Relaxed point defects in As2O5 (C2/c)

Each is one defect in a periodic cell, named by the atoms that it adds and removes. Nearby atoms may have rearranged, and its site needn't be the most stable one. Unless it was free, the lattice is the bulk crystal's, which may come from another functional.

O in place of one As atom (As23O61, charge -1), loosely relaxed in r2SCAN:
84
Lattice="6.3315 -8.3013 -0.0133 2.5873 8.3013 -6.1228 3.7442 8.3013 6.1095" pbc="T T T"
O 8.258 1.809 -4.611
As 5.069 5.697 -4.576
O 7.284 2.508 -3.885
O 3.984 6.741 -3.761
O 5.903 4.696 -3.469
As 4.457 0.035 -3.078
As 7.717 4.205 -3.062
O 9.339 0.978 -3.008
As 4.536 8.358 -3.018
O 6.247 7.641 -2.751
O 6.207 -0.531 -2.715
O 2.994 3.599 -2.662
O 9.439 3.651 -2.706
O 8.076 -2.54 -2.357
O 4.935 1.675 -2.368
O 8.138 5.798 -2.333
O 5.227 9.856 -2.167
As 10.163 2.445 -1.707
As 6.984 -1.502 -1.573
O 7.037 3.461 -1.586
O 10.052 7.599 -1.603
O 6.886 -4.815 -1.521
O 3.818 -0.629 -1.543
As 3.803 2.626 -1.531
As 6.974 6.738 -1.528
O 3.93 7.591 -1.472
O 7.017 11.813 -1.525
O 8.761 9.869 -0.918
O 5.848 -2.448 -0.724
O 2.679 1.661 -0.702
O 5.868 5.721 -0.74
O 5.836 14.088 -0.729
O 9.179 1.648 -0.551
O 4.581 11.831 -0.511
O 4.509 -4.632 -0.394
O 1.415 -0.552 -0.391
O 7.782 -0.55 -0.438
O 4.619 3.57 -0.383
O 7.706 7.667 -0.328
As 9.427 8.368 -0.064
O 10.969 9.258 -0.073
As 6.23 12.418 -0.056
As 6.225 -4.078 -0.034
As 3.15 0.007 -0.003
As 6.381 4.114 -0.012
As 3.216 8.246 0.015
O 4.898 0.595 0.314
O 8.118 4.733 0.336
O 8.028 -3.699 0.393
O 7.997 13.04 0.413
O 4.959 8.7 0.511
O 3.598 -1.639 0.684
O 6.845 2.472 0.653
O 3.608 6.557 0.661
O 9.977 6.757 0.7
O 6.751 10.816 0.707
O 6.63 -5.8 0.791
O 5.67 -3.415 1.514
O 8.859 0.555 1.511
O 2.553 0.681 1.535
As 5.712 1.504 1.49
O 5.778 4.763 1.537
As 2.528 5.584 1.531
As 8.866 5.733 1.49
O 8.81 9.006 1.498
As 5.661 9.826 1.545
O 5.589 13.078 1.496
O 7.755 -1.731 2.342
O 4.636 2.491 2.347
O 7.74 6.692 2.331
O 4.524 10.791 2.372
O 6.438 0.411 2.54
O 3.36 4.652 2.662
O 9.602 4.76 2.675
O 6.469 8.927 2.734
As 8.182 -0.064 3.024
As 11.316 4.137 3.032
As 5.149 4.105 3.092
O 6.814 3.532 3.513
O 3.602 7.716 3.45
O 8.56 1.639 3.591
O 5.533 5.79 3.758
As 4.396 6.744 4.584
As 7.551 2.467 4.701

O in place of one As atom (As23O61, charge -3), loosely relaxed in r2SCAN:
84
Lattice="6.3315 -8.3013 -0.0133 2.5873 8.3013 -6.1228 3.7442 8.3013 6.1095" pbc="T T T"
O 7.606 2.286 -4.921
As 5.023 5.738 -4.556
O 3.943 6.837 -3.81
O 7.41 2.5 -3.54
O 5.807 4.743 -3.448
As 4.517 0.004 -3.098
O 9.516 1.174 -3.091
As 7.699 4.197 -3.03
As 4.573 8.403 -3.008
O 6.257 7.62 -2.762
O 6.241 -0.607 -2.723
O 3.035 3.56 -2.723
O 9.458 3.792 -2.548
O 8.123 -2.564 -2.363
O 4.979 1.654 -2.367
O 8.103 5.81 -2.346
O 5.31 9.84 -2.094
As 10.151 2.404 -1.806
O 9.891 7.575 -1.728
As 7.041 -1.531 -1.567
O 3.848 -0.642 -1.557
As 3.828 2.612 -1.565
O 7.002 -4.819 -1.519
O 6.955 3.546 -1.528
As 7.023 6.804 -1.493
O 3.929 7.597 -1.478
O 7.078 11.806 -1.528
O 4.531 -4.433 -0.709
O 5.949 -2.442 -0.656
O 2.699 1.647 -0.744
O 5.884 5.809 -0.696
O 9.086 9.948 -0.683
O 5.788 14.049 -0.746
O 9.201 1.659 -0.563
O 7.801 -0.509 -0.47
O 4.623 11.75 -0.492
O 1.417 -0.519 -0.415
O 4.56 3.618 -0.414
O 7.784 7.737 -0.329
As 6.215 12.39 -0.067
As 6.237 -4.135 -0.021
As 3.167 -0.002 -0.022
As 6.315 4.177 -0.009
As 3.221 8.277 -0.012
As 9.767 8.252 -0.027
O 11.391 8.515 0.074
O 4.921 0.585 0.289
O 8.037 4.664 0.419
O 7.95 13.103 0.399
O 8.043 -3.757 0.458
O 4.969 8.665 0.536
O 9.962 6.511 0.646
O 6.357 -5.789 0.746
O 3.572 -1.653 0.655
O 6.758 2.529 0.664
O 3.576 6.569 0.665
O 6.815 10.801 0.694
O 5.574 -3.453 1.499
O 8.839 0.583 1.51
O 2.646 0.689 1.518
As 5.633 1.559 1.48
O 5.634 4.836 1.513
As 2.477 5.617 1.529
As 8.841 5.645 1.532
O 8.955 8.906 1.509
As 5.712 9.809 1.512
O 5.593 13.046 1.504
O 7.668 -1.667 2.234
O 4.517 2.556 2.277
O 7.747 6.648 2.357
O 4.573 10.746 2.362
O 6.407 0.567 2.588
O 3.274 4.708 2.721
O 9.594 4.677 2.718
O 6.539 8.91 2.689
As 8.14 -0.042 3.021
As 11.342 4.1 3.034
As 5.033 4.172 3.056
O 6.733 3.523 3.327
O 3.544 7.678 3.419
O 8.614 1.628 3.676
O 5.456 5.82 3.773
As 7.535 2.616 4.543
As 4.319 6.781 4.631

O in place of one As atom (As23O61, charge +2, atomic moments summing to 0.9 μB), loosely relaxed in r2SCAN:
84
Lattice="6.3315 -8.3013 -0.0133 2.5873 8.3013 -6.1228 3.7442 8.3013 6.1095" pbc="T T T"
O 8.283 1.782 -4.668
As 5.187 5.621 -4.641
O 7.363 2.418 -3.84
O 4.151 6.615 -3.725
O 5.975 4.624 -3.508
As 4.652 8.284 -3.173
As 7.734 4.183 -3.061
As 4.441 0.014 -3.041
O 9.236 0.137 -2.761
O 9.451 3.583 -2.755
O 6.175 -0.57 -2.733
O 3.015 3.603 -2.688
O 6.291 7.753 -2.686
O 8.069 -2.513 -2.338
O 4.928 1.635 -2.33
O 8.175 5.817 -2.333
O 5.001 9.87 -2.317
As 6.957 -1.491 -1.555
As 10.197 2.604 -1.58
O 7.04 3.471 -1.588
O 3.589 7.665 -1.605
O 6.955 11.813 -1.562
O 6.941 -4.809 -1.502
O 3.807 -0.672 -1.546
As 3.792 2.626 -1.546
As 6.991 6.72 -1.531
O 10.361 7.679 -1.485
O 5.834 5.755 -0.781
O 8.981 9.91 -0.752
O 5.825 -2.454 -0.722
O 2.68 1.632 -0.734
O 9.036 1.707 -0.717
O 5.872 14.113 -0.73
O 1.446 -0.591 -0.367
O 7.683 -0.489 -0.384
O 4.591 3.589 -0.404
O 7.681 7.786 -0.405
O 11.063 8.453 -0.355
O 4.593 11.896 -0.408
O 4.54 -4.685 -0.344
As 6.266 -4.058 -0.043
As 3.166 -0.004 -0.045
As 9.412 0.092 0.026
As 6.324 4.101 -0.024
As 6.321 12.471 -0.025
As 9.319 8.321 0.094
O 8.035 4.725 0.34
O 4.86 8.865 0.349
O 8.089 12.994 0.342
O 8.04 -3.599 0.39
O 4.899 0.555 0.387
O 3.572 6.73 0.64
O 3.671 -1.612 0.71
O 6.797 2.478 0.665
O 9.837 6.668 0.674
O 6.773 10.818 0.675
O 6.661 -5.842 0.763
O 5.717 -3.444 1.527
O 2.495 0.713 1.469
O 8.843 0.79 1.506
As 5.687 1.519 1.534
O 5.695 4.794 1.498
As 2.504 5.711 1.514
As 8.782 5.657 1.548
As 5.659 9.846 1.507
O 5.66 13.125 1.513
O 8.86 9.051 1.567
O 4.574 2.513 2.34
O 7.686 6.712 2.305
O 7.774 -1.555 2.359
O 4.549 10.821 2.354
O 6.501 0.574 2.706
O 9.589 4.715 2.696
O 3.304 4.757 2.651
O 6.456 8.89 2.658
As 8.287 0.095 2.993
As 5.038 4.163 3.041
As 11.353 4.158 3.036
O 6.768 3.589 3.432
O 3.675 7.806 3.405
O 8.672 1.717 3.729
O 5.514 5.8 3.728
As 7.53 2.63 4.6
As 4.408 6.781 4.56

O in place of one As atom (As23O61, charge -2, atomic moments summing to 0.9 μB), loosely relaxed in r2SCAN:
84
Lattice="6.3315 -8.3013 -0.0133 2.5873 8.3013 -6.1228 3.7442 8.3013 6.1095" pbc="T T T"
O 8.246 1.9 -4.611
As 5.06 5.711 -4.566
O 7.237 2.597 -3.919
O 3.984 6.77 -3.759
O 5.895 4.732 -3.446
As 4.453 0.042 -3.086
As 7.731 4.192 -3.065
O 9.429 1.039 -2.958
As 4.565 8.369 -2.983
O 6.27 7.619 -2.765
O 6.206 -0.52 -2.717
O 2.994 3.606 -2.658
O 9.442 3.664 -2.667
O 8.075 -2.528 -2.377
O 4.933 1.683 -2.375
O 8.139 5.778 -2.317
O 5.3 9.838 -2.118
As 10.17 2.388 -1.746
As 6.986 -1.498 -1.58
O 7.03 3.458 -1.576
O 9.986 7.565 -1.634
O 6.889 -4.798 -1.532
O 3.815 -0.621 -1.546
As 3.8 2.628 -1.529
As 6.967 6.714 -1.528
O 7.022 11.82 -1.516
O 4.013 7.562 -1.436
O 8.672 9.84 -0.984
O 5.852 -2.438 -0.729
O 2.675 1.665 -0.699
O 5.865 5.702 -0.729
O 5.831 14.087 -0.728
O 7.809 -0.55 -0.465
O 9.236 1.636 -0.506
O 4.588 11.809 -0.527
O 4.503 -4.6 -0.447
O 1.413 -0.547 -0.391
O 4.619 3.558 -0.373
O 7.682 7.633 -0.312
As 9.39 8.382 -0.112
O 10.862 9.356 -0.138
As 6.21 12.409 -0.063
As 6.208 -4.082 -0.029
As 3.153 0.009 0.003
As 6.391 4.101 -0.009
As 3.249 8.224 0.019
O 4.9 0.603 0.291
O 8.126 4.731 0.34
O 8.033 -3.674 0.364
O 7.983 13.055 0.425
O 4.984 8.668 0.556
O 3.591 -1.644 0.672
O 6.853 2.459 0.658
O 3.631 6.537 0.679
O 9.973 6.784 0.692
O 6.754 10.823 0.723
O 6.656 -5.716 0.814
O 5.668 -3.386 1.516
O 8.863 0.51 1.512
O 2.583 0.677 1.546
As 5.712 1.493 1.486
O 5.794 4.746 1.544
As 2.539 5.565 1.529
As 8.87 5.75 1.479
O 8.782 9.001 1.481
O 5.579 13.077 1.493
As 5.662 9.83 1.555
O 7.763 -1.761 2.342
O 4.638 2.48 2.342
O 7.739 6.691 2.336
O 4.517 10.796 2.37
O 6.42 0.356 2.491
O 3.372 4.633 2.66
O 9.601 4.778 2.667
O 6.466 8.946 2.758
As 8.161 -0.086 3.024
As 11.308 4.143 3.031
As 5.173 4.084 3.105
O 8.505 1.628 3.542
O 6.806 3.496 3.535
O 3.59 7.713 3.475
O 5.536 5.788 3.76
As 4.398 6.737 4.591
As 7.547 2.398 4.754

As in place of one O atom (As25O59, charge +1), loosely relaxed in r2SCAN:
84
Lattice="6.3315 -8.3013 -0.0133 2.5873 8.3013 -6.1228 3.7442 8.3013 6.1095" pbc="T T T"
As 8.215 1.402 -4.587
As 4.937 5.521 -4.448
O 7.131 2.4 -3.799
O 3.915 6.713 -3.844
O 9.036 0.504 -3.403
O 5.586 4.575 -3.257
As 7.582 4.137 -3.067
As 4.451 8.283 -3.051
O 6.225 -0.457 -2.788
O 9.424 3.585 -2.77
O 3.022 3.659 -2.737
O 6.166 7.676 -2.725
O 4.957 9.91 -2.402
O 8.035 -2.494 -2.3
O 4.927 1.667 -2.344
O 8.111 5.908 -2.297
O 7.02 -4.831 -1.574
As 6.998 -1.363 -1.595
As 10.18 2.628 -1.61
As 3.845 2.735 -1.597
O 10.121 7.595 -1.586
O 3.762 -0.589 -1.524
O 7.042 3.501 -1.516
As 6.962 6.805 -1.485
O 3.839 7.634 -1.516
O 6.998 11.769 -1.534
O 8.98 9.871 -0.785
O 5.728 -2.117 -0.711
O 9.085 1.66 -0.734
O 2.707 1.79 -0.719
O 5.87 5.788 -0.676
O 5.866 14.102 -0.722
O 4.569 -4.766 -0.386
O 1.436 -0.565 -0.38
O 7.793 -0.502 -0.38
O 4.622 3.615 -0.395
O 4.606 11.88 -0.407
O 7.685 7.793 -0.315
As 3.062 0.181 -0.104
As 6.529 -4.412 0.046
As 6.356 4.159 0.001
As 3.224 8.342 0.009
As 9.461 8.28 -0.046
As 6.304 12.454 -0.036
O 11.216 8.763 0.326
O 4.956 8.91 0.343
O 8.025 13.037 0.329
O 2.06 4.601 0.35
O 8.08 4.681 0.422
O 4.892 0.429 0.452
O 6.782 2.474 0.649
O 6.849 -6.074 0.658
O 3.757 6.741 0.732
O 9.913 6.65 0.675
O 6.813 10.865 0.727
O 3.638 -1.914 0.797
As 5.436 -2.003 1.106
O 2.556 0.61 1.504
O 8.887 0.669 1.526
As 5.69 1.53 1.527
O 5.691 4.787 1.532
As 2.699 5.654 1.48
As 8.814 5.703 1.548
O 8.823 8.994 1.484
As 5.682 9.882 1.516
O 5.643 13.155 1.507
O 7.826 -1.697 2.25
O 4.553 2.498 2.32
O 4.538 10.86 2.302
O 7.714 6.703 2.379
O 6.464 0.479 2.606
O 9.601 4.776 2.737
O 6.449 8.937 2.702
O 3.387 4.783 2.765
As 8.232 -0.025 3.044
As 11.33 4.189 3.005
As 8.187 8.365 3.001
As 5.073 4.126 3.074
O 6.775 3.503 3.376
O 3.647 7.726 3.426
O 8.653 1.599 3.76
O 5.58 5.759 3.812
As 7.537 2.585 4.595
As 4.415 6.736 4.56

As in place of one O atom (As25O59, charge +3), loosely relaxed in r2SCAN:
84
Lattice="6.3315 -8.3013 -0.0133 2.5873 8.3013 -6.1228 3.7442 8.3013 6.1095" pbc="T T T"
As 8.58 1.157 -4.66
As 5.196 5.631 -4.653
O 4.179 6.61 -3.686
O 5.996 4.603 -3.55
O 7.394 2.324 -3.509
As 7.759 4.197 -3.183
As 4.756 8.208 -2.995
O 3.043 3.567 -2.728
O 9.46 3.681 -2.702
O 6.226 -0.529 -2.646
O 6.404 7.8 -2.595
O 8.1 -2.549 -2.429
O 8.162 5.769 -2.402
O 4.936 9.946 -2.439
O 4.925 1.721 -2.345
As 6.863 1.69 -1.819
O 3.661 7.749 -1.708
O 7.008 -4.882 -1.601
As 6.994 -1.623 -1.554
O 3.829 -0.645 -1.58
As 10.219 2.658 -1.585
O 6.963 3.523 -1.565
O 10.112 7.606 -1.596
O 6.947 11.778 -1.554
As 3.741 2.686 -1.487
As 7.117 6.723 -1.479
O 5.856 -2.592 -0.779
O 9.015 1.677 -0.844
O 5.883 5.767 -0.8
O 8.98 9.893 -0.771
O 2.681 1.621 -0.71
O 5.879 14.088 -0.71
O 7.765 -0.571 -0.451
O 4.579 -4.735 -0.422
O 1.438 -0.579 -0.366
O 4.569 3.656 -0.375
O 4.607 11.869 -0.358
O 7.811 7.66 -0.281
As 6.341 -4.256 -0.09
As 3.177 -0.026 -0.035
As 3.174 8.274 -0.011
As 9.558 8.312 -0.041
As 6.363 12.451 -0.017
As 6.286 4.226 0.084
O 4.904 8.874 0.249
O 11.187 9.014 0.232
O 8.094 -3.61 0.296
O 4.894 0.61 0.329
O 8.061 4.738 0.292
O 8.115 12.994 0.332
O 6.743 2.514 0.614
O 3.646 6.639 0.593
O 6.766 -5.812 0.7
O 3.703 -1.633 0.678
O 10.041 6.679 0.71
O 6.832 10.796 0.67
O 5.73 -3.525 1.431
As 5.694 9.816 1.447
O 8.866 0.667 1.463
As 5.657 1.534 1.542
As 2.53 5.661 1.469
As 8.913 5.655 1.458
O 8.894 8.955 1.54
O 5.725 13.095 1.504
O 2.522 0.618 1.553
O 5.692 4.876 1.561
O 7.755 -1.628 2.259
O 4.545 2.559 2.295
O 7.767 6.576 2.322
O 4.578 10.771 2.286
O 6.456 0.542 2.631
O 9.634 4.65 2.604
O 6.459 8.826 2.611
O 3.319 4.758 2.667
As 8.141 8.203 2.947
As 8.218 -0.019 3.021
As 5.035 12.407 2.994
As 5.039 4.163 3.084
O 6.751 3.529 3.388
O 3.633 7.732 3.402
O 8.654 1.623 3.695
O 5.538 5.776 3.796
As 7.539 2.575 4.559
As 4.39 6.764 4.567

As in place of one O atom (As25O59, charge +5), loosely relaxed in r2SCAN:
84
Lattice="6.3315 -8.3013 -0.0133 2.5873 8.3013 -6.1228 3.7442 8.3013 6.1095" pbc="T T T"
As 5.112 5.613 -4.661
As 7.588 0.849 -3.94
O 7.206 2.492 -3.919
O 3.985 6.609 -3.829
O 9.251 0.751 -3.638
O 5.87 4.642 -3.511
As 7.602 4.112 -3.099
As 4.392 8.11 -2.988
O 6.755 -0.261 -2.783
O 2.953 3.477 -2.724
O 9.361 3.62 -2.749
O 6.112 7.736 -2.581
O 8.049 5.781 -2.451
O 4.889 10.048 -2.472
O 4.814 1.562 -2.416
O 8.229 -2.574 -2.35
O 3.807 -0.703 -1.668
As 7.28 -1.422 -1.587
As 3.798 2.614 -1.556
O 6.958 3.438 -1.583
O 10.173 7.642 -1.56
O 6.914 11.812 -1.614
O 6.91 -4.771 -1.471
As 10.055 2.701 -1.513
As 6.981 6.721 -1.52
O 3.616 7.632 -1.533
O 5.887 -2.212 -0.924
O 8.977 1.623 -0.8
O 5.86 5.745 -0.708
O 5.841 14.115 -0.736
O 2.761 1.635 -0.564
O 9.069 9.956 -0.616
O 4.522 -4.513 -0.462
O 4.57 3.569 -0.399
O 7.757 7.741 -0.404
O 4.554 11.899 -0.351
O 1.487 -0.563 -0.339
As 6.173 -3.805 -0.202
O 7.79 -0.558 -0.233
As 3.243 -0.108 -0.112
As 9.5 8.243 -0.073
As 6.328 4.113 -0.032
As 6.314 12.491 -0.032
As 9.5 0.056 0.073
O 4.87 8.97 0.226
O 8.004 -3.487 0.316
O 4.957 0.448 0.285
O 8.062 13.02 0.265
O 8.068 4.638 0.352
O 11.197 8.714 0.529
O 9.931 6.605 0.647
O 3.663 -1.672 0.683
O 6.77 2.473 0.675
O 6.776 10.841 0.658
O 3.688 6.736 0.766
As 5.578 9.936 1.433
O 5.74 -3.542 1.458
As 5.727 1.407 1.453
O 5.666 4.765 1.514
As 8.833 5.638 1.485
As 2.494 5.761 1.492
O 5.679 13.12 1.515
O 2.646 0.57 1.603
O 8.884 0.761 1.567
O 8.939 8.894 1.579
As 2.634 2.408 1.847
O 4.467 2.398 2.215
O 7.707 6.651 2.28
O 4.471 10.845 2.34
O 7.762 -1.58 2.366
O 3.264 4.62 2.534
O 6.271 8.843 2.552
O 6.449 0.58 2.717
O 9.629 4.792 2.726
As 7.904 8.337 2.884
As 11.333 4.149 3.013
As 8.241 0.052 3.077
As 5.089 4.273 3.098
O 6.704 3.505 3.387
O 3.641 7.819 3.466
O 5.491 5.875 3.737
O 8.679 1.671 3.832
As 7.533 2.639 4.61
As 4.372 6.827 4.613

As in place of one O atom (As25O59, charge -1), loosely relaxed in r2SCAN:
84
Lattice="6.3315 -8.3013 -0.0133 2.5873 8.3013 -6.1228 3.7442 8.3013 6.1095" pbc="T T T"
As 8.521 1.561 -4.62
As 5.054 5.595 -4.598
O 7.267 2.513 -3.819
O 3.972 6.618 -3.774
O 5.769 4.62 -3.419
O 8.937 0.421 -3.279
As 7.579 4.156 -3.111
As 4.308 8.205 -2.943
O 3.076 3.55 -2.83
O 6.229 -0.538 -2.717
O 9.38 3.623 -2.669
O 6.127 7.729 -2.668
O 8.105 -2.469 -2.457
O 8.068 5.799 -2.292
O 4.851 9.942 -2.306
O 4.755 1.485 -2.091
O 3.905 -1.047 -1.775
O 7.015 -4.723 -1.671
As 7.015 -1.526 -1.568
O 6.961 3.488 -1.574
O 6.949 11.725 -1.623
As 10.067 2.632 -1.496
As 3.76 2.743 -1.529
As 6.994 6.83 -1.517
O 10.169 7.707 -1.51
O 3.843 7.553 -1.404
O 5.757 13.98 -0.837
O 5.913 -2.456 -0.691
O 8.982 1.609 -0.7
O 5.899 5.845 -0.661
O 9.01 9.986 -0.675
O 4.296 -4.395 -0.615
O 4.619 3.719 -0.457
O 1.37 -0.663 -0.398
O 7.822 -0.633 -0.363
O 2.599 2.177 -0.39
O 7.775 7.833 -0.406
As 3.374 -0.305 -0.251
O 4.55 11.857 -0.331
As 6.351 4.187 -0.051
As 6.299 12.405 -0.064
As 6.178 -4.158 -0.034
As 9.559 8.391 0.026
As 9.497 0.009 0.054
O 8.115 4.675 0.284
O 7.999 13.009 0.3
O 8.166 -3.539 0.405
O 5.321 0.231 0.396
O 4.907 8.884 0.352
O 11.242 8.939 0.407
O 6.798 10.785 0.641
O 3.636 -1.844 0.669
O 6.802 2.558 0.663
O 10.01 6.721 0.674
O 3.701 6.769 0.871
As 5.802 1.419 1.423
As 8.868 5.7 1.397
O 8.791 0.717 1.538
As 2.473 2.362 1.453
O 5.653 4.807 1.488
As 2.505 5.769 1.548
As 5.694 9.827 1.516
O 5.685 13.116 1.457
O 5.578 -3.359 1.604
O 8.838 9.036 1.558
O 2.406 0.593 1.656
O 4.463 2.404 2.061
O 7.69 6.706 2.061
O 4.548 10.815 2.245
O 7.727 -1.576 2.394
O 9.595 4.759 2.588
O 3.283 4.711 2.662
O 6.444 8.869 2.703
O 6.482 0.705 2.81
As 5.013 4.205 3.023
As 11.342 4.178 2.955
As 8.203 8.224 2.986
As 8.206 0.068 3.1
O 6.627 3.436 3.256
O 3.594 7.778 3.437
O 5.447 5.787 3.739
O 8.668 1.717 3.808
As 7.463 2.674 4.546
As 4.297 6.743 4.586

As in place of one O atom (As25O59, charge +2, atomic moments summing to 0.9 μB), loosely relaxed in r2SCAN:
84
Lattice="6.3315 -8.3013 -0.0133 2.5873 8.3013 -6.1228 3.7442 8.3013 6.1095" pbc="T T T"
As 8.58 1.153 -4.673
As 5.186 5.615 -4.665
O 4.153 6.536 -3.701
O 6.009 4.564 -3.583
O 7.426 2.331 -3.509
As 7.762 4.228 -3.197
As 4.592 8.267 -3.057
O 6.235 -0.578 -2.683
O 3.077 3.597 -2.743
O 9.439 3.761 -2.655
O 6.285 7.836 -2.592
O 8.106 -2.55 -2.406
O 4.971 1.74 -2.364
O 8.088 5.813 -2.421
O 4.949 10.051 -2.422
As 6.911 1.717 -1.822
O 7.023 -4.879 -1.604
O 3.865 -0.664 -1.595
As 10.218 2.702 -1.564
O 6.958 3.525 -1.561
O 10.098 7.599 -1.601
O 3.673 7.694 -1.571
As 6.989 -1.621 -1.538
As 3.776 2.693 -1.516
As 7.023 6.771 -1.511
O 6.944 11.768 -1.548
O 5.845 -2.618 -0.804
O 2.712 1.619 -0.79
O 9.015 1.711 -0.837
O 5.855 5.762 -0.786
O 8.975 9.892 -0.778
O 5.881 14.09 -0.71
O 4.587 -4.752 -0.412
O 1.453 -0.568 -0.406
O 7.726 -0.615 -0.381
O 4.578 3.641 -0.366
O 7.791 7.657 -0.304
O 4.601 11.908 -0.317
As 6.349 -4.257 -0.093
As 3.212 -0.028 -0.057
As 9.543 8.302 -0.055
As 3.174 8.242 0.02
As 6.364 12.453 -0.011
As 6.28 4.234 0.097
O 11.18 8.997 0.219
O 8.096 -3.616 0.303
O 4.971 0.6 0.28
O 8.055 4.729 0.291
O 4.907 8.868 0.303
O 8.119 12.973 0.295
O 3.698 -1.67 0.641
O 6.76 2.536 0.641
O 6.776 -5.814 0.694
O 3.65 6.627 0.704
O 10.034 6.668 0.689
O 6.839 10.802 0.68
O 5.752 -3.511 1.419
As 8.919 5.643 1.447
O 2.626 0.625 1.464
O 8.849 0.666 1.475
As 5.663 1.524 1.525
As 2.511 5.638 1.504
O 8.904 8.947 1.528
As 5.711 9.817 1.463
O 5.74 13.112 1.513
O 5.679 4.872 1.574
O 7.733 -1.646 2.284
O 4.555 2.543 2.294
O 7.771 6.576 2.297
O 4.605 10.777 2.309
O 6.452 0.551 2.643
O 9.646 4.643 2.592
O 6.494 8.835 2.623
O 3.294 4.716 2.691
As 8.17 8.193 2.941
As 8.204 -0.027 3.023
As 5.06 12.419 2.998
As 5.026 4.145 3.09
O 6.755 3.545 3.403
O 3.614 7.727 3.404
O 8.648 1.615 3.704
O 5.52 5.77 3.784
As 7.537 2.577 4.563
As 4.389 6.766 4.564

As in place of one O atom (As25O59, charge +4, atomic moments summing to 0.9 μB), loosely relaxed in r2SCAN:
84
Lattice="6.3315 -8.3013 -0.0133 2.5873 8.3013 -6.1228 3.7442 8.3013 6.1095" pbc="T T T"
As 5.106 5.622 -4.639
As 7.577 0.933 -3.981
O 7.361 2.639 -4.036
O 3.958 6.613 -3.834
O 9.34 0.795 -3.721
O 5.869 4.677 -3.478
As 7.625 4.149 -3.093
As 4.369 8.124 -3.018
O 6.21 -0.57 -2.732
O 2.987 3.553 -2.674
O 9.406 3.683 -2.708
O 6.103 7.733 -2.6
O 4.937 10.084 -2.459
O 4.884 1.586 -2.389
O 8.053 5.808 -2.429
O 8.104 -2.542 -2.311
As 7.025 -1.476 -1.559
O 3.77 -0.713 -1.644
As 3.825 2.613 -1.56
O 6.979 3.444 -1.591
O 10.162 7.631 -1.579
O 6.931 11.824 -1.609
O 6.887 -4.812 -1.459
As 10.091 2.721 -1.508
As 6.969 6.743 -1.515
O 3.664 7.637 -1.535
O 5.77 -2.336 -0.782
O 9.003 1.63 -0.826
O 5.86 5.746 -0.707
O 9.014 9.931 -0.719
O 5.854 14.113 -0.721
O 2.767 1.645 -0.587
O 4.524 -4.617 -0.4
O 7.73 -0.523 -0.353
O 4.6 3.551 -0.384
O 7.762 7.734 -0.395
O 1.463 -0.538 -0.336
O 4.572 11.903 -0.32
As 6.167 -3.899 -0.14
As 3.23 -0.096 -0.115
As 9.518 8.27 -0.076
As 9.477 0.042 0.028
As 6.349 4.121 -0.034
As 6.327 12.483 -0.009
O 8.004 -3.559 0.337
O 4.967 0.456 0.264
O 8.087 4.654 0.34
O 4.868 8.947 0.277
O 8.072 13.016 0.283
O 11.201 8.846 0.428
O 3.638 -1.656 0.699
O 6.797 2.486 0.684
O 9.963 6.631 0.655
O 3.639 6.71 0.713
O 6.788 10.837 0.662
As 5.733 1.414 1.432
O 5.742 -3.473 1.491
O 8.845 0.729 1.525
O 5.679 4.773 1.517
As 2.48 5.734 1.482
As 8.859 5.65 1.48
O 8.925 8.952 1.523
As 5.646 9.879 1.475
O 5.698 13.121 1.54
O 2.704 0.58 1.595
As 2.653 2.41 1.871
O 4.496 2.41 2.221
O 7.739 -1.594 2.331
O 7.715 6.648 2.258
O 4.541 10.815 2.374
O 3.275 4.632 2.544
O 6.41 8.857 2.595
O 6.441 0.568 2.691
O 9.62 4.734 2.698
As 8.095 8.286 2.941
As 11.34 4.146 3.033
As 8.222 0.034 3.055
As 5.11 4.284 3.104
O 6.737 3.549 3.401
O 3.629 7.79 3.436
O 5.498 5.887 3.747
O 8.671 1.663 3.78
As 7.534 2.615 4.595
As 4.369 6.835 4.615
